Relaxed structures from a DFT study of B on C's site next to interstitial H in SiC (P63mc); 4H polytype

They can include metastable forms, forms that only their symmetry keeps from distorting, and reference structures, such as a clean host or a free molecule. Many lattices were held, and may come from another functional. Learned potentials proposed many of the starting structures, and made any amorphous part.

A supercell with the defect (1 B, 47 C, 1 H and 48 Si atoms), relaxed in r2SCAN:
97
Lattice="9.2337 5.3311 0 -9.2337 5.3311 0 0 5.3311 10.0772" pbc="T T T"
Si -4.622 2.67 -0.001
Si -1.545 2.679 0.016
Si -6.154 5.334 -0.001
Si 6.14 5.327 0.02
Si -1.542 7.995 0
C -1.54 2.664 1.894
C 1.541 2.658 1.883
C -6.152 5.328 1.891
C -3.08 5.332 1.887
C 0.003 5.328 1.887
C 3.085 5.331 1.882
C 6.152 5.326 1.902
C -4.617 7.994 1.892
C -1.543 7.995 1.888
C 1.545 7.997 1.883
C 4.617 7.996 1.891
C 0.002 10.658 1.887
Si 0.002 1.773 2.518
Si -4.614 4.44 2.522
Si -1.545 4.437 2.508
Si 1.556 4.431 2.493
Si 4.618 4.437 2.526
Si -6.153 7.102 2.52
Si -3.076 7.106 2.522
Si 0.005 7.117 2.503
Si 3.08 7.107 2.519
Si 6.154 7.105 2.523
Si -1.536 9.77 2.521
Si 1.542 9.773 2.518
C -1.535 4.431 4.39
C 1.588 4.413 4.376
C -6.148 7.1 4.413
C -3.073 7.104 4.419
C 0.013 7.11 4.387
C 3.082 7.105 4.413
C 6.157 7.102 4.413
C -4.609 9.768 4.417
C -1.532 9.767 4.417
C 1.545 9.774 4.41
C 4.625 9.769 4.418
C 0.003 12.435 4.413
Si 0.059 5.298 4.898
Si -3.072 5.33 5.043
Si 3.093 5.331 5.04
Si -7.687 7.982 5.039
Si -4.615 7.994 5.043
Si -1.535 7.992 5.042
Si 1.545 8.001 5.035
Si 4.62 7.994 5.041
Si 7.694 7.989 5.036
Si -3.074 10.658 5.04
Si 0.004 10.659 5.04
Si 3.083 10.66 5.039
H -0.83 5.823 6.237
B -0.002 5.332 6.927
C -4.626 8.002 6.93
C -1.559 8.015 6.943
C 1.552 8.041 6.921
C 4.612 8 6.928
C -6.144 10.67 6.926
C -3.087 10.662 6.926
C -0.006 10.663 6.927
C 3.074 10.67 6.926
C 6.129 10.669 6.943
C -1.572 13.294 6.922
C 1.538 13.313 6.926
Si 1.57 6.279 7.554
Si -6.169 8.894 7.556
Si -3.095 8.901 7.56
Si -0.005 8.892 7.56
Si 3.082 8.904 7.555
Si 6.147 8.886 7.561
Si -1.553 11.537 7.555
Si 1.536 11.548 7.555
Si -4.616 11.555 7.556
Si 4.596 11.558 7.559
Si -0.036 14.16 7.554
Si -1.632 6.272 7.663
C -1.559 6.23 9.512
C 1.547 6.228 9.458
C -6.16 8.89 9.451
C -3.084 8.891 9.457
C -0.003 8.884 9.456
C 3.078 8.89 9.452
C 6.154 8.889 9.457
C -1.543 11.549 9.452
C -4.618 11.555 9.452
C 1.537 11.551 9.451
C 4.613 11.556 9.455
C -0.005 14.205 9.459
Si 1.541 7.996 10.074
Si 4.615 7.998 10.076
Si -9.228 10.658 10.068
Si -3.082 10.666 10.075
Si -0.001 10.663 10.072
Si 3.078 10.665 10.072
Si 1.539 13.327 10.072

A supercell with the defect (1 B, 47 C, 1 H and 48 Si atoms), relaxed in HSE06:
97
Lattice="9.2337 5.3311 0 -9.2337 5.3311 0 0 5.3311 10.0772" pbc="T T T"
Si -4.622 2.67 -0.001
Si -1.545 2.679 0.016
Si 6.14 5.327 0.02
Si -1.542 7.995 -0.001
C -1.54 2.664 1.895
C 1.541 2.658 1.883
C -6.152 5.328 1.891
C -3.08 5.331 1.887
C 0.004 5.328 1.888
C 3.085 5.331 1.882
C 6.152 5.325 1.903
C -4.616 7.994 1.892
C -1.543 7.995 1.888
C 1.545 7.997 1.883
C 4.618 7.996 1.891
C 0.002 10.658 1.887
Si 0.002 1.773 2.518
Si -4.614 4.44 2.523
Si -1.545 4.437 2.508
Si 1.557 4.431 2.492
Si 4.617 4.437 2.526
Si -6.152 7.102 2.52
Si -3.076 7.106 2.522
Si 0.005 7.117 2.502
Si 3.08 7.106 2.519
Si 6.154 7.105 2.523
Si -1.535 9.77 2.521
Si 1.542 9.773 2.517
C -1.535 4.431 4.391
C 1.588 4.413 4.377
C -6.148 7.099 4.413
C -3.073 7.104 4.419
C 0.013 7.11 4.387
C 3.082 7.105 4.413
C 6.157 7.101 4.414
C -4.609 9.768 4.417
C -1.532 9.766 4.418
C 1.545 9.774 4.41
C 4.626 9.769 4.418
C 0.003 12.434 4.413
Si 0.059 5.297 4.895
Si -3.072 5.33 5.043
Si 3.093 5.331 5.04
Si -7.687 7.981 5.039
Si -4.615 7.994 5.043
Si -1.535 7.991 5.042
Si 1.545 8.001 5.034
Si 4.621 7.994 5.041
Si 7.694 7.989 5.036
Si -3.074 10.657 5.04
Si 0.004 10.659 5.039
Si 3.083 10.659 5.039
H -0.832 5.827 6.233
B -0.005 5.334 6.926
C -4.627 8.002 6.93
C -1.559 8.014 6.944
C 1.552 8.041 6.922
C 4.612 8.001 6.928
C -6.144 10.67 6.926
C -3.088 10.661 6.926
C -0.006 10.663 6.927
C 3.074 10.67 6.926
C 6.129 10.669 6.943
C -1.572 13.293 6.922
C 1.538 13.313 6.926
Si 1.57 6.279 7.554
Si -6.169 8.894 7.556
Si -3.096 8.902 7.56
Si -0.005 8.892 7.56
Si 3.083 8.905 7.556
Si 6.147 8.886 7.561
Si -1.553 11.537 7.555
Si 1.536 11.547 7.555
Si -4.616 11.556 7.556
Si 4.595 11.558 7.559
Si -0.037 14.16 7.553
Si -1.634 6.273 7.665
C -1.559 6.23 9.513
C 1.548 6.228 9.458
C -6.16 8.89 9.451
C -3.084 8.891 9.457
C -0.003 8.885 9.456
C 3.078 8.891 9.452
C 6.154 8.889 9.457
C -1.543 11.549 9.452
C -4.618 11.555 9.452
C 1.537 11.551 9.451
C 4.613 11.556 9.455
C -0.005 14.205 9.458
Si 1.541 7.996 10.074
Si 4.615 7.998 10.076
Si -9.228 10.658 10.067
Si -6.154 10.666 10.076
Si -3.082 10.666 10.075
Si -0.001 10.663 10.072
Si 3.078 10.665 10.072
Si 1.538 13.328 10.071

A supercell with the defect (1 B, 47 C, 1 H and 48 Si atoms), relaxed in PBEsol:
97
Lattice="9.2337 5.3311 0 -9.2337 5.3311 0 0 5.3311 10.0772" pbc="T T T"
Si -1.547 2.676 0.014
Si 1.541 2.664 0
Si -6.152 5.331 0.005
Si 6.138 5.324 0.019
C -1.542 2.66 1.895
C 1.539 2.656 1.886
C -6.152 5.323 1.895
C -3.082 5.328 1.888
C 0.001 5.325 1.888
C 3.083 5.33 1.882
C 6.149 5.322 1.902
C -4.62 7.991 1.891
C -1.546 7.993 1.884
C 1.541 7.995 1.88
C 4.615 7.993 1.891
C 0.001 10.655 1.886
Si 0 1.77 2.518
Si -4.615 4.436 2.525
Si -1.547 4.434 2.509
Si 1.554 4.43 2.494
Si 4.614 4.434 2.526
Si -6.155 7.099 2.521
Si -3.079 7.103 2.52
Si 0.001 7.114 2.499
Si 3.077 7.104 2.518
Si 6.152 7.101 2.523
Si -1.537 9.768 2.519
Si 1.54 9.769 2.518
C -1.543 4.425 4.395
C 1.585 4.411 4.378
C -6.151 7.095 4.413
C -3.077 7.101 4.416
C 0.006 7.104 4.383
C 3.079 7.101 4.412
C 6.152 7.097 4.413
C -4.612 9.764 4.417
C -1.535 9.766 4.415
C 1.542 9.767 4.411
C 4.624 9.766 4.42
C 0 12.431 4.413
Si 0.043 5.282 4.906
Si -3.072 5.327 5.045
Si 3.09 5.328 5.043
Si -7.689 7.98 5.038
Si -4.619 7.99 5.042
Si -1.543 7.993 5.036
Si 1.54 7.992 5.036
Si 4.616 7.991 5.041
Si 7.689 7.983 5.036
Si -3.077 10.655 5.04
Si 0.003 10.655 5.039
Si 3.08 10.655 5.039
H -0.602 6.148 6.257
B 0 5.346 6.925
C -4.629 7.996 6.929
C -1.566 8.009 6.942
C 1.547 8.026 6.924
C 4.607 7.996 6.928
C -6.134 10.664 6.928
C -3.086 10.659 6.925
C -0.007 10.657 6.927
C 3.069 10.667 6.925
C 6.127 10.66 6.938
C -1.575 13.291 6.921
C 1.531 13.319 6.924
Si -0.045 14.169 7.543
Si 1.585 6.259 7.573
Si -6.169 8.891 7.556
Si -3.099 8.898 7.559
Si -0.008 8.883 7.56
Si 3.076 8.899 7.556
Si 6.142 8.88 7.559
Si -1.552 11.532 7.555
Si 1.531 11.547 7.554
Si -4.613 11.552 7.557
Si 4.594 11.554 7.558
Si -1.638 6.252 7.657
C 1.534 11.55 9.449
C -0.008 14.21 9.449
C -1.56 6.227 9.512
C 1.553 6.226 9.471
C -6.161 8.888 9.451
C -3.086 8.888 9.456
C -0.004 8.881 9.456
C 3.076 8.889 9.452
C 6.15 8.886 9.454
C -1.543 11.547 9.452
C -4.618 11.553 9.453
C 4.612 11.554 9.454
Si 4.613 7.996 10.076
Si -9.228 10.659 10.067
Si -3.082 10.664 10.076
Si -0.002 10.659 10.072
Si 3.076 10.664 10.07
Si -1.544 13.326 10.072
Si 1.536 13.328 10.067
Si 4.611 13.329 10.076

A supercell with the defect (1 B, 47 C, 1 H and 48 Si atoms), relaxed in RPBE:
97
Lattice="9.2337 5.3311 0 -9.2337 5.3311 0 0 5.3311 10.0772" pbc="T T T"
Si -4.622 2.669 -0.001
Si -1.545 2.679 0.015
Si -6.153 5.333 0.001
Si 6.138 5.325 0.021
C -1.541 2.662 1.896
C 1.54 2.656 1.884
C -6.152 5.325 1.893
C -3.08 5.33 1.888
C 0.003 5.326 1.889
C 3.085 5.331 1.882
C 6.151 5.323 1.904
C -4.618 7.992 1.892
C -1.544 7.994 1.885
C 1.544 7.996 1.881
C 4.617 7.994 1.891
C 0.002 10.656 1.887
Si 0.002 1.771 2.518
Si -4.614 4.438 2.524
Si -1.545 4.435 2.509
Si 1.556 4.43 2.493
Si 4.616 4.435 2.526
Si -6.153 7.1 2.521
Si -3.077 7.104 2.522
Si 0.004 7.115 2.501
Si 3.078 7.105 2.518
Si 6.153 7.103 2.523
Si -1.536 9.768 2.521
Si 1.542 9.771 2.518
C -1.538 4.427 4.394
C 1.59 4.41 4.376
C -6.149 7.097 4.413
C -3.074 7.102 4.418
C 0.011 7.106 4.384
C 3.081 7.103 4.413
C 6.154 7.099 4.413
C -4.61 9.765 4.417
C -1.533 9.766 4.416
C 1.544 9.77 4.411
C 4.626 9.768 4.419
C 0.002 12.433 4.413
Si 0.055 5.287 4.899
Si -3.07 5.328 5.045
Si 3.093 5.33 5.042
Si -7.687 7.979 5.039
Si -4.616 7.992 5.043
Si -1.537 7.991 5.04
Si 1.542 7.996 5.035
Si 4.619 7.992 5.041
Si 7.692 7.986 5.035
Si -3.075 10.656 5.04
Si 0.004 10.657 5.039
Si 3.083 10.656 5.039
H -0.734 5.994 6.234
B -0.004 5.342 6.924
C -4.628 7.999 6.93
C -1.563 8.012 6.944
C 1.549 8.035 6.922
C 4.609 7.999 6.928
C -6.14 10.667 6.927
C -3.088 10.66 6.926
C -0.006 10.66 6.927
C 3.071 10.669 6.926
C 6.129 10.664 6.942
C -1.576 13.291 6.921
C 1.533 13.318 6.925
Si -0.045 14.166 7.546
Si 1.574 6.27 7.562
Si -6.17 8.893 7.556
Si -3.098 8.9 7.56
Si -0.007 8.888 7.56
Si 3.079 8.902 7.556
Si 6.144 8.883 7.56
Si -1.553 11.534 7.556
Si 1.533 11.548 7.554
Si -4.615 11.554 7.557
Si 4.595 11.556 7.559
Si -1.636 6.262 7.665
C 1.536 11.55 9.45
C -1.559 6.228 9.516
C 1.55 6.227 9.463
C -6.16 8.889 9.45
C -3.085 8.89 9.457
C -0.003 8.883 9.456
C 3.077 8.89 9.452
C 6.152 8.887 9.455
C -1.543 11.548 9.452
C -4.618 11.554 9.452
C 4.613 11.555 9.455
C -0.006 14.208 9.451
Si 1.541 7.995 10.075
Si 4.614 7.997 10.076
Si -9.227 10.658 10.067
Si -3.082 10.665 10.076
Si -0.001 10.661 10.072
Si 3.077 10.665 10.071
Si -1.543 13.326 10.074
Si 1.537 13.328 10.068
